Relaxed structures from a DFT study of these cases:
- MoO2Br2 adsorbed on a full inhibitor layer of butanethiol (bound by BuSH → C4H9S* + ½ H2; 5.6 per nm²) on bare TiN(100)
- the reaction MoO2Br2 → MoO2Br* + Br* at a full inhibitor layer of butanethiol (bound by BuSH → C4H9S* + ½ H2; 5.6 per nm²) on bare TiN(100)
- the reaction [C4H9S]* + MoO2Br2 → Br* + [C4H9S]MoO2Br at a full inhibitor layer of butanethiol (bound by BuSH → C4H9S* + ½ H2; 5.6 per nm²) on bare TiN(100)
- MoO2Br2 adsorbed on a full inhibitor layer of butanethiol (bound by BuSH → C4H9S* + ½ H2; 5.6 per nm²), less one molecule per cell, on bare TiN(100)
- the reaction [C4H9S]* + MoO2Br2 → Br* + [C4H9S]MoO2Br* at a full inhibitor layer of butanethiol (bound by BuSH → C4H9S* + ½ H2; 5.6 per nm²), less one molecule per cell, on bare TiN(100)
- the reaction MoO2Br2 → MoO2Br* + Br* at a full inhibitor layer of butanethiol (bound by BuSH → C4H9S* + ½ H2; 5.6 per nm²), less one molecule per cell, on bare TiN(100)

They can include metastable forms and reference structures, such as a clean host or a free molecule. Learned potentials proposed many of the starting structures, and made any amorphous part.

A slab (Br2C36H81MoN80O2S9Ti80), relaxed in r2SCAN+rVV10 with the first 80 atoms held:
291
Lattice="13.3585 0 0 0 13.3585 0 0 0 30" pbc="T T F"
N 0 0 6
N 6.679 0 6
Ti 4.676 0.668 6
Ti 11.355 0.668 6
N 2.672 1.336 6
N 9.351 1.336 6
Ti 0.668 2.004 6
Ti 7.347 2.004 6
N 5.343 2.672 6
N 12.023 2.672 6
Ti 3.34 3.34 6
Ti 10.019 3.34 6
N 1.336 4.008 6
N 8.015 4.008 6
Ti 6.011 4.676 6
Ti 12.691 4.676 6
N 4.008 5.343 6
N 10.687 5.343 6
Ti 2.004 6.011 6
Ti 8.683 6.011 6
N 0 6.679 6
N 6.679 6.679 6
Ti 4.676 7.347 6
Ti 11.355 7.347 6
N 2.672 8.015 6
N 9.351 8.015 6
Ti 0.668 8.683 6
Ti 7.347 8.683 6
N 5.343 9.351 6
N 12.023 9.351 6
Ti 3.34 10.019 6
Ti 10.019 10.019 6
N 1.336 10.687 6
N 8.015 10.687 6
Ti 6.011 11.355 6
Ti 12.691 11.355 6
N 4.008 12.023 6
N 10.687 12.023 6
Ti 2.004 12.691 6
Ti 8.683 12.691 6
Ti 0 0 8.112
Ti 6.679 0 8.112
N 4.676 0.668 8.112
N 11.355 0.668 8.112
Ti 2.672 1.336 8.112
Ti 9.351 1.336 8.112
N 0.668 2.004 8.112
N 7.347 2.004 8.112
Ti 5.343 2.672 8.112
Ti 12.023 2.672 8.112
N 3.34 3.34 8.112
N 10.019 3.34 8.112
Ti 1.336 4.008 8.112
Ti 8.015 4.008 8.112
N 6.011 4.676 8.112
N 12.691 4.676 8.112
Ti 4.008 5.343 8.112
Ti 10.687 5.343 8.112
N 2.004 6.011 8.112
N 8.683 6.011 8.112
Ti 0 6.679 8.112
Ti 6.679 6.679 8.112
N 4.676 7.347 8.112
N 11.355 7.347 8.112
Ti 2.672 8.015 8.112
Ti 9.351 8.015 8.112
N 0.668 8.683 8.112
N 7.347 8.683 8.112
Ti 5.343 9.351 8.112
Ti 12.023 9.351 8.112
N 3.34 10.019 8.112
N 10.019 10.019 8.112
Ti 1.336 10.687 8.112
Ti 8.015 10.687 8.112
N 6.011 11.355 8.112
N 12.691 11.355 8.112
Ti 4.008 12.023 8.112
Ti 10.687 12.023 8.112
N 2.004 12.691 8.112
N 8.683 12.691 8.112
Ti 4.658 0.662 10.223
Ti 11.385 0.676 10.225
N 2.672 1.34 10.233
Ti 7.36 2.017 10.221
Ti 3.323 3.335 10.232
N 1.337 4.004 10.23
Ti 5.996 4.667 10.24
Ti 12.708 4.674 10.23
Ti 1.957 6.009 10.249
Ti 8.693 6.024 10.22
Ti 4.679 7.342 10.229
Ti 11.373 7.351 10.219
Ti 0.656 8.644 10.216
Ti 7.328 8.675 10.234
Ti 3.335 9.995 10.228
Ti 10.033 10.027 10.22
Ti 6.025 11.357 10.217
Ti 12.679 11.378 10.239
Ti 2.01 12.719 10.211
Ti 8.681 12.692 10.238
N 6.675 0.008 10.262
N 9.36 1.334 10.275
N 5.341 2.665 10.273
N 12.027 2.671 10.261
Ti 10.027 3.335 10.251
N 8.018 4.02 10.273
N 3.99 5.343 10.284
N 10.694 5.344 10.256
N 6.681 6.667 10.27
N 13.345 6.679 10.252
N 2.668 7.996 10.269
N 9.349 8.03 10.266
N 5.337 9.353 10.262
N 12.028 9.362 10.26
N 1.33 10.682 10.258
N 8.02 10.678 10.263
N 4.008 12.004 10.263
N 10.684 12.036 10.27
N 0.009 13.357 10.256
Ti 0.667 1.994 10.363
N 11.4 0.67 12.247
N 7.411 2.043 12.247
N 12.697 4.67 12.224
Ti 1.335 10.678 12.247
N 6.069 11.38 12.249
N 4.632 0.614 12.258
N 3.38 3.367 12.308
N 5.937 4.64 12.303
Ti 10.693 5.341 12.325
N 1.877 6.022 12.278
N 8.745 6.06 12.255
N 4.732 7.372 12.255
N 11.33 7.392 12.254
N 0.691 8.669 12.261
N 7.28 8.651 12.29
N 3.268 9.966 12.28
N 10.072 10.066 12.255
N 2.042 12.659 12.281
N 8.601 12.657 12.275
Ti 6.675 0.016 12.378
Ti 9.334 1.321 12.371
N 0.695 2.009 12.358
Ti 5.364 2.649 12.371
N 9.984 3.359 12.363
Ti 8.014 4.04 12.394
Ti 4.021 5.353 12.388
Ti 6.701 6.66 12.373
Ti 2.664 7.967 12.38
Ti 9.337 8.055 12.375
Ti 5.32 9.365 12.373
Ti 12.034 9.383 12.387
Ti 8.025 10.662 12.363
N 12.671 11.338 12.35
Ti 4.023 11.98 12.356
Ti 10.665 12.055 12.384
Ti 12.015 2.627 12.499
Ti 1.306 4.079 12.532
Ti 0.032 13.324 12.479
Ti 2.731 1.311 12.572
Ti 13.219 6.775 12.744
O 2.631 1.466 14.321
O 1.299 3.916 14.307
S 10.095 0.011 14.523
S 6.32 1.388 14.495
Mo 0.709 2.056 14.49
S 7.604 5.392 14.523
S 3.568 6.782 14.504
S 8.941 9.411 14.511
S 4.91 10.774 14.494
Br 11.647 5.703 14.71
S 12.992 8.686 14.658
S 11.857 2.523 14.819
S 0.594 12.943 14.855
H 5.432 4.507 15.121
H 1.35 6.089 15.165
H 6.794 8.505 15.155
H 2.691 10.068 15.188
H 7.94 12.46 15.181
H 4.261 0.398 15.285
H 11.9 11.815 15.304
H 10.092 3.842 15.617
C 5.216 0.654 15.744
C 6.362 4.707 15.666
C 2.317 6.154 15.669
C 7.738 8.7 15.677
C 3.674 10.134 15.671
C 8.89 12.659 15.691
H 10.952 8.034 15.764
H 2.588 5.127 15.923
H 3.977 9.114 15.916
C 12.76 12.078 15.917
H 6.752 3.744 16.004
H 8.142 7.733 15.988
H 9.303 11.693 15.992
H 9.931 2.153 16.094
C 10.615 2.997 16.069
C 11.936 8.327 16.127
H 5.701 13.083 16.055
H 13.293 11.159 16.156
H 5.681 6.574 16.48
H 7.056 10.542 16.546
H 8.169 1.114 16.6
H 4.422 2.454 16.596
H 12.399 7.45 16.584
H 1.769 7.987 16.645
H 3.167 11.968 16.679
C 6.12 5.64 16.843
H 11.227 10.253 16.761
C 8.695 0.202 16.906
H 12.153 0.507 16.939
C 5.011 1.591 16.923
C 2.204 7.017 16.911
C 7.522 9.609 16.877
C 3.621 11.002 16.922
Br 1.251 2.477 16.984
H 9.381 5.482 16.998
C 11.779 9.407 17.177
C 12.361 12.819 17.18
H 9.676 0.506 17.286
H 5.983 1.971 17.263
H 7.083 5.895 17.295
H 3.202 7.222 17.314
H 8.496 9.876 17.302
H 4.645 11.213 17.251
C 11.168 3.317 17.443
H 12.003 4.018 17.363
H 4.238 4.795 17.479
H 12.753 9.778 17.51
H 11.421 12.388 17.546
H 0.393 6.043 17.553
H 5.671 8.746 17.552
H 3.325 0.56 17.736
H 6.935 12.607 17.71
H 1.821 10.173 17.76
H 11.577 2.407 17.887
C 5.223 5.016 17.907
H 0.999 13.118 17.888
C 9.768 5.361 18.014
C 1.358 6.337 17.984
C 6.67 8.951 17.955
C 7.937 12.892 18.045
C 4.3 0.908 18.086
H 10.676 5.964 18.089
H 10.061 8.454 18.064
C 2.863 10.334 18.064
H 5.641 4.05 18.203
H 7.099 7.976 18.205
H 3.281 9.336 18.234
H 9.166 3.297 18.266
C 10.076 3.906 18.341
H 1.837 5.397 18.277
H 8.441 11.959 18.316
C 0.051 12.732 18.277
H 4.866 0.019 18.389
C 11.024 8.864 18.389
H 0.213 11.678 18.527
H 9.031 5.779 18.704
H 11.583 8.024 18.815
H 4.656 6.87 18.898
H 0.657 8.162 18.93
H 7.329 1.369 19.031
H 3.507 2.696 19.006
H 6.125 10.769 19.015
C 5.07 5.889 19.145
H 10.232 10.77 19.062
C 1.145 7.222 19.204
C 6.557 9.787 19.222
H 2.529 12.137 19.233
C 7.837 0.431 19.27
H 12.954 1.213 19.313
C 4.1 1.823 19.285
H 10.407 3.83 19.381
C 2.914 11.125 19.364
C 13.019 0.144 19.528
C 10.811 9.929 19.455
H 6.037 6.056 19.628
H 8.831 0.681 19.652
H 5.056 2.174 19.684
H 2.098 7.477 19.675
H 7.541 9.95 19.67
H 3.94 11.208 19.728
H 11.766 10.329 19.807
H 4.408 5.422 19.877
H 12.05 13.168 19.909
H 0.524 6.728 19.954
H 5.926 9.295 19.966
H 3.574 1.306 20.09
H 2.322 10.639 20.144
H 7.278 13.307 20.076
H 0.396 0.013 20.324
H 10.276 9.532 20.319

A slab (C36H81N80S9Ti80), relaxed in r2SCAN+rVV10 with the first 80 atoms held:
286
Lattice="13.3585 0 0 0 13.3585 0 0 0 27.5" pbc="T T F"
N 0 0 6
N 6.679 0 6
Ti 4.676 0.668 6
Ti 11.355 0.668 6
N 2.672 1.336 6
N 9.351 1.336 6
Ti 0.668 2.004 6
Ti 7.347 2.004 6
N 5.343 2.672 6
N 12.023 2.672 6
Ti 3.34 3.34 6
Ti 10.019 3.34 6
N 1.336 4.008 6
N 8.015 4.008 6
Ti 6.011 4.676 6
Ti 12.691 4.676 6
N 4.008 5.343 6
N 10.687 5.343 6
Ti 2.004 6.011 6
Ti 8.683 6.011 6
N 0 6.679 6
N 6.679 6.679 6
Ti 4.676 7.347 6
Ti 11.355 7.347 6
N 2.672 8.015 6
N 9.351 8.015 6
Ti 0.668 8.683 6
Ti 7.347 8.683 6
N 5.343 9.351 6
N 12.023 9.351 6
Ti 3.34 10.019 6
Ti 10.019 10.019 6
N 1.336 10.687 6
N 8.015 10.687 6
Ti 6.011 11.355 6
Ti 12.691 11.355 6
N 4.008 12.023 6
N 10.687 12.023 6
Ti 2.004 12.691 6
Ti 8.683 12.691 6
Ti 0 0 8.112
Ti 6.679 0 8.112
N 4.676 0.668 8.112
N 11.355 0.668 8.112
Ti 2.672 1.336 8.112
Ti 9.351 1.336 8.112
N 0.668 2.004 8.112
N 7.347 2.004 8.112
Ti 5.343 2.672 8.112
Ti 12.023 2.672 8.112
N 3.34 3.34 8.112
N 10.019 3.34 8.112
Ti 1.336 4.008 8.112
Ti 8.015 4.008 8.112
N 6.011 4.676 8.112
N 12.691 4.676 8.112
Ti 4.008 5.343 8.112
Ti 10.687 5.343 8.112
N 2.004 6.011 8.112
N 8.683 6.011 8.112
Ti 0 6.679 8.112
Ti 6.679 6.679 8.112
N 4.676 7.347 8.112
N 11.355 7.347 8.112
Ti 2.672 8.015 8.112
Ti 9.351 8.015 8.112
N 0.668 8.683 8.112
N 7.347 8.683 8.112
Ti 5.343 9.351 8.112
Ti 12.023 9.351 8.112
N 3.34 10.019 8.112
N 10.019 10.019 8.112
Ti 1.336 10.687 8.112
Ti 8.015 10.687 8.112
N 6.011 11.355 8.112
N 12.691 11.355 8.112
Ti 4.008 12.023 8.112
Ti 10.687 12.023 8.112
N 2.004 12.691 8.112
N 8.683 12.691 8.112
Ti 4.692 0.656 10.212
Ti 11.372 0.675 10.225
N 2.672 1.337 10.235
Ti 0.638 1.995 10.214
Ti 7.36 2.022 10.241
Ti 5.995 4.664 10.24
Ti 12.69 4.676 10.219
N 10.681 5.343 10.24
Ti 1.985 6.017 10.232
Ti 8.667 6.02 10.208
Ti 4.686 7.337 10.232
Ti 11.342 7.368 10.221
Ti 0.675 8.693 10.219
Ti 7.329 8.678 10.234
Ti 3.329 9.999 10.23
Ti 10.026 10.033 10.223
Ti 6.027 11.357 10.224
Ti 12.675 11.351 10.236
Ti 2.014 12.67 10.206
Ti 8.678 12.7 10.247
N 6.685 0.012 10.269
N 9.359 1.331 10.282
N 5.345 2.666 10.269
N 12.023 2.677 10.256
Ti 10.032 3.314 10.252
Ti 3.349 3.354 10.25
N 1.334 4.002 10.257
N 8.018 4.013 10.28
N 3.994 5.346 10.279
N 6.674 6.668 10.268
N 13.345 6.688 10.264
N 2.675 8.001 10.267
N 9.339 8.029 10.262
N 5.335 9.354 10.268
N 12.025 9.352 10.262
N 1.329 10.688 10.264
N 8.02 10.683 10.268
N 4.016 12.005 10.258
N 10.683 12.036 10.273
N 0.01 13.345 10.274
N 4.621 0.621 12.242
Ti 2.685 1.337 12.216
Ti 10.685 5.34 12.225
N 8.73 6.047 12.233
N 0.721 8.701 12.248
N 2.073 12.705 12.231
N 11.428 0.689 12.25
N 0.705 1.971 12.295
N 7.416 2.038 12.298
Ti 1.303 4.007 12.279
N 5.944 4.64 12.307
N 12.672 4.726 12.306
N 1.916 5.984 12.288
N 11.282 7.331 12.282
N 4.728 7.368 12.261
N 7.274 8.647 12.286
N 3.272 9.979 12.288
N 10.079 10.052 12.256
N 12.628 11.331 12.301
N 6.069 11.386 12.257
N 8.621 12.665 12.296
Ti 6.662 0.042 12.364
Ti 9.383 1.33 12.396
Ti 5.34 2.668 12.384
Ti 12.063 2.667 12.441
N 3.328 3.333 12.435
N 10.032 3.344 12.425
Ti 8.017 4.026 12.384
Ti 3.979 5.341 12.387
Ti 6.693 6.648 12.382
Ti 13.325 6.713 12.354
Ti 2.681 7.98 12.377
Ti 9.332 8.043 12.362
Ti 12.03 9.338 12.376
Ti 5.335 9.37 12.379
Ti 1.33 10.706 12.376
Ti 8.03 10.676 12.374
Ti 4.024 11.982 12.355
Ti 10.684 12.061 12.393
Ti 0.035 13.326 12.385
S 6.02 1.501 14.535
S 7.65 5.516 14.535
S 3.592 6.802 14.515
S 12.937 8.244 14.519
S 8.882 9.481 14.492
S 4.901 10.798 14.512
S 0.972 12.121 14.502
S 10.214 0.089 14.558
H 3.894 0.374 14.69
S 12.864 2.733 14.706
H 8.043 12.477 14.902
H 10.605 3.434 15.229
H 6.888 8.288 15.155
H 2.762 9.887 15.175
H 12.127 11.416 15.191
H 3.334 2.718 15.321
C 4.531 0.922 15.397
H 5.707 4.335 15.363
H 1.752 5.519 15.476
H 11.055 7.119 15.597
C 7.566 8.996 15.646
C 8.905 12.676 15.551
C 11.566 3.494 15.75
C 3.716 10.064 15.683
C 13.098 11.51 15.69
C 6.425 5.036 15.798
C 2.376 6.358 15.805
H 11.815 4.551 15.883
H 1.722 7.226 15.917
C 11.719 7.951 15.851
H 11.098 8.849 15.889
H 6.993 9.904 15.853
H 9.285 11.701 15.867
H 5.879 5.948 16.049
H 4.125 9.087 15.957
H 0.052 10.506 15.988
H 4.856 0.184 16.135
C 3.748 2.033 16.075
H 1.917 0.934 16.31
H 8.09 1.104 16.425
H 12.689 0.073 16.549
H 3.072 11.882 16.634
H 4.43 2.632 16.687
H 8.619 7.466 16.739
H 6.605 12.398 16.723
C 8.453 0.125 16.755
H 7.47 3.445 16.783
C 2.632 1.466 16.945
H 11.306 1.7 16.86
C 8.117 8.42 16.939
C 3.521 10.925 16.921
C 13.002 12.439 16.889
C 7.107 4.45 17.026
C 11.495 2.754 17.08
H 1.445 3.266 17.079
H 3.587 5.082 17.057
C 3.087 6.054 17.119
C 12.423 7.743 17.187
H 13.295 8.407 17.232
H 7.991 5.052 17.264
H 12.818 6.723 17.251
H 3.881 6.797 17.268
H 8.877 9.1 17.341
H 0.639 12.56 17.332
H 9.294 0.301 17.436
H 4.499 11.151 17.364
H 10.347 5.369 17.457
H 1.649 10.058 17.533
H 11.05 11.77 17.498
C 7.33 12.735 17.474
H 3.062 0.723 17.628
H 12.475 2.807 17.565
H 9.436 3.087 17.602
H 6.257 7.546 17.58
C 1.914 2.538 17.747
H 7.736 11.822 17.928
C 12.042 11.908 17.946
C 10.424 3.278 18.029
C 7.018 8.228 17.979
C 2.643 10.236 17.961
H 6.202 1.121 18.078
H 5.346 3.748 18.058
H 6.51 9.186 18.146
H 1.365 5.35 18.217
H 3.059 9.246 18.187
C 6.207 4.393 18.258
C 10.575 4.76 18.335
C 2.159 6.097 18.328
H 11.139 9.06 18.288
H 12.378 10.913 18.262
H 1.131 2.104 18.373
H 2.609 3.071 18.401
H 5.796 5.39 18.45
H 1.66 7.071 18.355
H 10.663 7.382 18.391
C 11.533 8.043 18.389
C 6.624 0.217 18.527
H 11.598 4.993 18.645
H 11.594 0.459 18.871
H 10.471 2.701 18.96
H 2.11 12.04 19.042
H 5.807 13.025 19
H 9.907 5.079 19.137
H 8.074 6.738 19.139
C 2.515 11.045 19.245
C 11.945 12.824 19.159
H 7.313 0.53 19.314
H 7.385 2.914 19.321
C 7.56 7.689 19.295
C 6.936 3.893 19.497
H 3.408 4.903 19.648
C 2.906 5.874 19.636
H 12.922 12.946 19.633
C 12.29 7.916 19.704
H 8.283 8.384 19.731
H 13.141 8.604 19.729
H 3.491 11.179 19.719
H 7.738 4.576 19.783
H 3.674 6.64 19.778
H 12.684 6.906 19.837
H 11.257 12.429 19.909
H 6.767 7.524 20.027
H 1.856 10.559 19.967
H 6.259 3.804 20.349
H 2.233 5.914 20.495
H 11.652 8.142 20.56

A slab (Br2C36H81MoN80O2S9Ti80), relaxed in r2SCAN+rVV10 with the first 80 atoms held:
291
Lattice="13.3585 0 0 0 13.3585 0 0 0 30" pbc="T T F"
N 0 0 6
N 6.679 0 6
Ti 4.676 0.668 6
Ti 11.355 0.668 6
N 2.672 1.336 6
N 9.351 1.336 6
Ti 0.668 2.004 6
Ti 7.347 2.004 6
N 5.343 2.672 6
N 12.023 2.672 6
Ti 3.34 3.34 6
Ti 10.019 3.34 6
N 1.336 4.008 6
N 8.015 4.008 6
Ti 6.011 4.676 6
Ti 12.691 4.676 6
N 4.008 5.343 6
N 10.687 5.343 6
Ti 2.004 6.011 6
Ti 8.683 6.011 6
N 0 6.679 6
N 6.679 6.679 6
Ti 4.676 7.347 6
Ti 11.355 7.347 6
N 2.672 8.015 6
N 9.351 8.015 6
Ti 0.668 8.683 6
Ti 7.347 8.683 6
N 5.343 9.351 6
N 12.023 9.351 6
Ti 3.34 10.019 6
Ti 10.019 10.019 6
N 1.336 10.687 6
N 8.015 10.687 6
Ti 6.011 11.355 6
Ti 12.691 11.355 6
N 4.008 12.023 6
N 10.687 12.023 6
Ti 2.004 12.691 6
Ti 8.683 12.691 6
Ti 0 0 8.112
Ti 6.679 0 8.112
N 4.676 0.668 8.112
N 11.355 0.668 8.112
Ti 2.672 1.336 8.112
Ti 9.351 1.336 8.112
N 0.668 2.004 8.112
N 7.347 2.004 8.112
Ti 5.343 2.672 8.112
Ti 12.023 2.672 8.112
N 3.34 3.34 8.112
N 10.019 3.34 8.112
Ti 1.336 4.008 8.112
Ti 8.015 4.008 8.112
N 6.011 4.676 8.112
N 12.691 4.676 8.112
Ti 4.008 5.343 8.112
Ti 10.687 5.343 8.112
N 2.004 6.011 8.112
N 8.683 6.011 8.112
Ti 0 6.679 8.112
Ti 6.679 6.679 8.112
N 4.676 7.347 8.112
N 11.355 7.347 8.112
Ti 2.672 8.015 8.112
Ti 9.351 8.015 8.112
N 0.668 8.683 8.112
N 7.347 8.683 8.112
Ti 5.343 9.351 8.112
Ti 12.023 9.351 8.112
N 3.34 10.019 8.112
N 10.019 10.019 8.112
Ti 1.336 10.687 8.112
Ti 8.015 10.687 8.112
N 6.011 11.355 8.112
N 12.691 11.355 8.112
Ti 4.008 12.023 8.112
Ti 10.687 12.023 8.112
N 2.004 12.691 8.112
N 8.683 12.691 8.112
Ti 4.687 0.646 10.209
Ti 11.377 0.679 10.238
N 2.666 1.335 10.24
Ti 0.631 2.022 10.217
Ti 7.371 2.022 10.232
Ti 3.339 3.36 10.226
N 1.34 3.995 10.241
Ti 6.001 4.666 10.234
Ti 1.977 5.998 10.219
Ti 8.695 6.019 10.226
N -0.001 6.686 10.235
Ti 4.677 7.332 10.219
Ti 11.37 7.353 10.231
Ti 0.648 8.684 10.231
Ti 7.326 8.674 10.234
N 12.025 9.355 10.25
Ti 3.322 10.01 10.237
Ti 10.048 10.02 10.224
Ti 12.676 11.35 10.229
Ti 6.018 11.355 10.212
Ti 1.994 12.676 10.206
Ti 8.67 12.689 10.233
N 0.003 -0.001 10.27
N 6.68 0.011 10.257
N 9.363 1.336 10.28
N 5.341 2.66 10.263
N 12.018 2.684 10.271
Ti 10.043 3.347 10.253
N 8.022 4.016 10.275
N 3.999 5.341 10.266
N 10.696 5.352 10.273
N 6.679 6.667 10.271
N 2.665 8.007 10.275
N 9.347 8.028 10.272
N 5.331 9.353 10.262
N 1.325 10.683 10.28
N 8.021 10.676 10.263
N 4.006 12.004 10.253
N 10.679 12.036 10.267
Ti 12.699 4.679 10.379
N 4.607 0.614 12.238
Ti 2.685 1.314 12.218
N 1.991 5.992 12.222
N 8.715 6.065 12.242
N 4.711 7.375 12.237
N 6.065 11.383 12.237
N 2.058 12.697 12.225
N 11.404 0.666 12.266
N 0.677 1.971 12.313
N 7.419 2.034 12.274
N 5.921 4.63 12.264
N 11.35 7.387 12.277
Ti 2.701 7.997 12.349
N 7.256 8.637 12.275
N 0.697 8.698 12.313
N 3.264 9.98 12.297
N 10.072 10.06 12.259
N 12.647 11.375 12.263
N 8.598 12.659 12.271
Ti 6.652 0.032 12.355
Ti 9.363 1.294 12.38
Ti 5.341 2.66 12.363
N 3.374 3.315 12.377
N 10.001 3.354 12.386
Ti 8.024 4.016 12.388
N 12.708 4.7 12.377
Ti 3.993 5.346 12.418
Ti 10.665 5.402 12.415
Ti 6.669 6.648 12.39
Ti 9.326 8.061 12.387
Ti 5.327 9.37 12.37
Ti 1.309 10.727 12.378
Ti 8.01 10.675 12.354
Ti 4.019 11.979 12.36
Ti 10.676 12.046 12.39
Ti 0.017 13.347 12.42
Ti 12 2.687 12.509
Ti 1.348 3.963 12.488
Ti 12.016 9.365 12.531
Ti 0.054 6.709 12.575
O 0.199 6.54 14.348
O 1.399 3.941 14.397
S 6.079 1.458 14.463
Mo 13.047 4.658 14.457
S 7.554 5.339 14.471
S 8.843 9.413 14.459
S 4.924 10.827 14.488
S 10.122 13.287 14.541
S 3.877 6.679 14.571
S 0.979 12.494 14.574
H 3.861 0.538 14.735
S 12.643 9.285 14.763
Br 10.67 5.874 14.924
H 7.92 12.365 14.927
S 11.991 2.546 14.955
H 6.712 8.452 15.121
H 2.715 10.096 15.172
C 4.618 0.961 15.41
H 5.502 4.437 15.384
H 3.67 2.897 15.565
C 7.67 8.645 15.617
H 12.2 12.178 15.643
C 8.789 12.584 15.561
H 9.75 2.205 15.691
C 3.686 10.206 15.668
C 6.519 4.581 15.753
H 2.164 5.523 15.834
H 6.946 3.591 15.933
H 8.102 7.677 15.882
H 10.711 8.545 15.946
H 9.158 11.627 15.931
H 4.017 9.209 15.962
C 13.235 12.134 15.985
H 4.926 0.144 16.065
C 10.583 2.767 16.11
H 10.338 3.824 16.096
C 3.126 5.96 16.075
C 4.046 2.108 16.227
C 11.547 9.189 16.213
H 0.097 11.1 16.249
H 8.039 1.093 16.316
H 3.791 5.145 16.377
H 11.148 10.187 16.422
H 2.062 1.371 16.508
H 6.985 10.442 16.551
H 3.162 12.088 16.556
C 8.387 0.135 16.712
H 4.846 2.549 16.829
C 7.486 9.519 16.849
H 5.942 6.312 16.888
C 3.585 11.131 16.873
H 6.499 12.497 16.915
H 13.206 0.704 16.961
Br 13.227 4.94 17.029
C 6.566 5.423 17.021
H 2.194 7.68 16.958
C 2.924 1.622 17.132
H 12.8 7.691 17.098
H 7.591 5.781 17.169
C 3.003 6.979 17.198
H 8.471 9.8 17.241
H 4.594 11.338 17.249
C 0.081 13.021 17.2
H 9.259 0.338 17.337
H 3.926 7.567 17.257
C 12.295 8.612 17.402
H 11.023 1.215 17.519
C 10.933 2.303 17.511
H 1.13 12.995 17.503
H 3.243 0.692 17.618
H 5.711 8.539 17.559
C 7.287 12.881 17.571
H 2.235 3.581 17.734
H 13.075 9.307 17.736
H 1.719 10.405 17.659
H 11.907 2.71 17.792
C 6.694 8.825 17.949
H 9.812 4.875 17.953
C 2.753 10.532 17.999
H 6.275 1.376 18.055
H 8.881 2.527 18.146
H 5.126 4.272 18.144
H 7.687 12.013 18.102
H 11.522 12.522 18.052
C 2.528 2.636 18.191
H 10.603 7.573 18.209
H 7.199 7.894 18.218
H 3.124 9.53 18.216
C 6.143 4.655 18.269
H 6.79 3.777 18.38
C 12.576 12.53 18.361
C 9.881 2.77 18.521
H 1.824 5.772 18.53
C 6.69 0.504 18.568
C 2.757 6.337 18.563
C 11.342 8.307 18.554
H 12.83 11.486 18.578
H 1.673 2.285 18.776
C 9.96 4.258 18.843
H 3.548 5.609 18.762
H 10.782 9.211 18.824
H 3.354 2.823 18.883
H 5.971 10.599 18.976
H 5.884 0.044 19.145
H 2.453 12.387 19.101
C 6.518 9.68 19.197
H 7.443 0.863 19.273
H 10.938 4.52 19.25
C 2.791 11.363 19.275
H 12.494 1.056 19.437
H 10.007 2.193 19.444
H 5.568 6.384 19.448
C 6.218 5.51 19.527
H 12.645 6.869 19.506
H 1.881 8.061 19.545
C 12.746 0.01 19.621
H 9.198 4.537 19.573
H 7.486 9.963 19.619
H 7.235 5.871 19.695
C 2.697 7.35 19.698
H 3.808 11.416 19.672
C 12.074 7.762 19.772
H 3.626 7.924 19.776
H 5.964 9.141 19.969
H 0.421 13.337 19.972
H 2.156 10.93 20.05
H 12.776 8.5 20.169
H 5.911 4.946 20.411
H 12.11 13.006 20.431
H 11.382 7.495 20.573
H 2.531 6.855 20.657
